Relaxed structures from a DFT study of the reaction O-H* + Si(nPr)Cl3 → O-Si(nPr)Cl2* + HCl (first ligand exchange) on α-cristobalite SiO2(101) with 4.9 single silanols per nm²

They can include metastable forms and reference structures, such as a clean host or a free molecule. Learned potentials proposed many of the starting structures, and made any amorphous part.

A slab (C3Cl2H22O64Si33), relaxed in r2SCAN+rVV10 with the first 40 atoms held:
124
Lattice="12.8567 0 0 -2.0524 12.6918 0 0 0 27.5" pbc="T T F"
H 7.08 2.814 6
H 3.353 5.987 6
H -0.375 9.16 6
H 8.755 12.333 6
H 1.73 0.184 6.474
H 10.859 3.357 6.474
H 7.132 6.53 6.474
H 3.405 9.703 6.474
O 5.86 1.102 7.332
O 2.133 4.275 7.332
O 11.262 7.448 7.332
O 7.535 10.621 7.332
Si 6.589 2.542 7.355
Si 2.862 5.715 7.355
Si -0.866 8.888 7.355
Si 8.264 12.061 7.355
Si 2.254 0.294 7.843
O 9.266 0.518 7.774
Si 11.383 3.467 7.843
O 5.539 3.691 7.774
Si 7.656 6.64 7.843
O 1.812 6.864 7.774
Si 3.929 9.813 7.843
O 10.942 10.037 7.774
O 0 2.816 7.898
O 9.129 5.989 7.898
O 5.402 9.162 7.898
O 1.675 12.335 7.898
Si 5.232 0.017 8.345
O 2.383 1.84 8.29
Si 1.505 3.19 8.345
O 11.512 5.013 8.29
Si 10.634 6.363 8.345
O 7.785 8.186 8.29
Si 6.907 9.536 8.345
O 4.058 11.358 8.29
O 7.806 2.577 8.414
O 4.078 5.75 8.414
O 0.351 8.923 8.414
O 9.48 12.096 8.414
Si 10.774 11.238 8.848
Si 9.109 1.72 8.851
O 10.408 2.679 8.863
Si 5.378 4.891 8.853
O 6.679 5.847 8.863
Si 1.651 8.064 8.852
O 2.95 9.023 8.865
O -0.773 12.186 8.867
O 5.243 0.624 9.845
O 1.528 3.839 9.819
O 10.676 7.012 9.82
O 6.912 10.188 9.82
O 5.194 4.304 10.347
O 1.469 7.478 10.348
O 10.523 10.663 10.337
O 8.949 1.149 10.351
O 9.225 5.346 11.22
Si 4.622 0.406 11.319
O 0.154 2.127 11.251
Si 0.888 3.571 11.269
Si 10.011 6.759 11.261
O 5.491 8.533 11.267
Si 6.27 9.953 11.279
O 1.747 11.698 11.329
O -0.161 4.748 11.621
O 8.992 7.96 11.6
O 5.264 11.157 11.648
O 3.621 1.627 11.667
Si 9.447 1.374 11.877
Si 5.704 4.528 11.869
Si 1.961 7.667 11.879
Si 11.054 10.83 11.852
O -0.336 10.164 11.973
O 10.917 0.751 12.123
O 7.175 3.905 12.095
O 3.437 7.071 12.114
O 9.579 2.943 12.239
O 5.832 6.097 12.214
O 2.051 9.235 12.27
Si 1.175 10.582 12.34
O -1.635 12.382 12.265
O 5.784 0.402 12.439
Si 12.469 1.09 12.381
O 2.063 3.632 12.375
Si 8.714 4.299 12.353
O 11.174 6.768 12.39
Si 4.981 7.461 12.376
O 7.464 9.971 12.369
Si -0.37 5.893 12.749
Si 8.751 9.08 12.746
O 8.386 0.631 12.829
Si 3.382 2.786 12.775
O 4.665 3.765 12.848
O 0.916 6.872 12.826
Si 5.094 12.287 12.808
O 10.047 10.05 12.851
O -0.152 1.754 13.85
O 8.916 4.988 13.818
O 1.249 11.192 13.845
O 5.166 8.083 13.861
H 0.762 1.753 14.169
O 2.976 2.159 14.218
H 9.801 4.904 14.195
O -0.716 5.207 14.186
H 6.072 8.194 14.18
O 8.372 8.359 14.154
H 8.736 7.483 14.323
O 5.026 11.654 14.286
H -0.29 4.369 14.393
H -0.783 8.804 14.394
H 4.527 10.848 14.456
H 3.554 1.54 14.677
Si 1.315 10.809 15.415
C -0.58 8.698 15.465
H 0.284 8.033 15.551
H 10.859 7.082 15.726
Cl 2.873 9.507 15.701
H -1.059 10.782 15.88
H 10.189 8.691 16.055
C -0.242 10.072 16.063
C 11.076 8.063 16.154
Cl 1.776 12.55 16.408
H 11.273 7.922 17.219
H -0.141 9.996 17.152

A slab (C3Cl2H22O64Si33), relaxed in r2SCAN+rVV10 with the first 40 atoms held:
124
Lattice="12.8567 0 0 -2.0524 12.6918 0 0 0 27.5" pbc="T T F"
H 7.08 2.814 6
H 3.353 5.987 6
H -0.375 9.16 6
H 8.755 12.333 6
H 1.73 0.184 6.474
H 10.859 3.357 6.474
H 7.132 6.53 6.474
H 3.405 9.703 6.474
O 5.86 1.102 7.332
O 2.133 4.275 7.332
O 11.262 7.448 7.332
O 7.535 10.621 7.332
Si 6.589 2.542 7.355
Si 2.862 5.715 7.355
Si -0.866 8.888 7.355
Si 8.264 12.061 7.355
Si 2.254 0.294 7.843
O 9.266 0.518 7.774
Si 11.383 3.467 7.843
O 5.539 3.691 7.774
Si 7.656 6.64 7.843
O 1.812 6.864 7.774
Si 3.929 9.813 7.843
O 10.942 10.037 7.774
O 0 2.816 7.898
O 9.129 5.989 7.898
O 5.402 9.162 7.898
O 1.675 12.335 7.898
Si 5.232 0.017 8.345
O 2.383 1.84 8.29
Si 1.505 3.19 8.345
O 11.512 5.013 8.29
Si 10.634 6.363 8.345
O 7.785 8.186 8.29
Si 6.907 9.536 8.345
O 4.058 11.358 8.29
O 7.806 2.577 8.414
O 4.078 5.75 8.414
O 0.351 8.923 8.414
O 9.48 12.096 8.414
Si 9.109 1.722 8.848
Si 10.774 11.237 8.85
O 10.409 2.678 8.863
Si 5.377 4.891 8.853
O 6.679 5.848 8.863
Si 1.65 8.065 8.857
O 2.953 9.02 8.864
O -0.774 12.187 8.866
O 5.257 0.638 9.836
O 1.534 3.83 9.824
O 10.683 7.01 9.817
O 6.898 10.162 9.837
O 8.945 1.153 10.349
O 5.191 4.299 10.345
O 10.519 10.664 10.336
O 1.463 7.508 10.364
O 0.133 2.126 11.24
O 9.198 5.342 11.194
Si 9.997 6.75 11.245
Si 4.598 0.38 11.283
Si 0.883 3.561 11.27
O 5.478 8.516 11.313
Si 6.271 9.926 11.305
O 1.769 11.651 11.253
O 3.577 1.583 11.627
O -0.158 4.748 11.614
O 8.978 7.956 11.567
O 5.273 11.141 11.681
Si 9.442 1.388 11.872
Si 5.679 4.504 11.877
Si 1.932 7.682 11.907
Si 11.056 10.83 11.853
O -0.33 10.185 11.958
O 10.901 0.757 12.133
O 7.158 3.902 12.11
O 3.403 7.068 12.138
O 9.566 2.954 12.242
O 5.786 6.069 12.245
Si 8.697 4.31 12.345
O 2.035 9.239 12.34
Si 1.177 10.606 12.346
O -1.653 12.385 12.264
O 5.758 0.405 12.414
Si 12.458 1.092 12.378
O 2.049 3.596 12.391
O 11.145 6.746 12.384
Si 4.947 7.44 12.413
O 7.46 9.942 12.402
Si -0.393 5.882 12.749
Si 8.766 9.052 12.741
O 8.371 0.639 12.816
Si 3.361 2.724 12.76
O 4.644 3.706 12.831
O 0.879 6.875 12.835
O 10.044 10.04 12.839
Si 5.072 12.313 12.773
O -0.163 1.77 13.841
O 8.912 5.025 13.798
O 1.214 11.35 13.789
O 5.127 8.038 13.91
O 8.442 8.287 14.14
H 0.744 1.732 14.176
O 3 2.036 14.19
H 9.809 4.965 14.157
O -0.755 5.173 14.17
H 8.707 7.362 14.21
H 6.035 8.164 14.214
O 4.911 11.659 14.245
H -0.369 4.308 14.347
H 3.453 1.22 14.429
H 1.792 11.039 14.491
H 7.277 10.241 15.376
Si 4.883 11.952 15.833
Cl 7.83 1.056 16.217
Cl 2.9 12.148 16.395
H 5.102 9.667 16.521
C 7.15 10.395 16.451
H 7.692 11.313 16.696
C 5.661 10.578 16.771
H 7.239 8.291 16.964
H 8.809 9.092 16.95
C 7.757 9.221 17.207
H 5.512 10.751 17.842
H 7.682 9.373 18.286
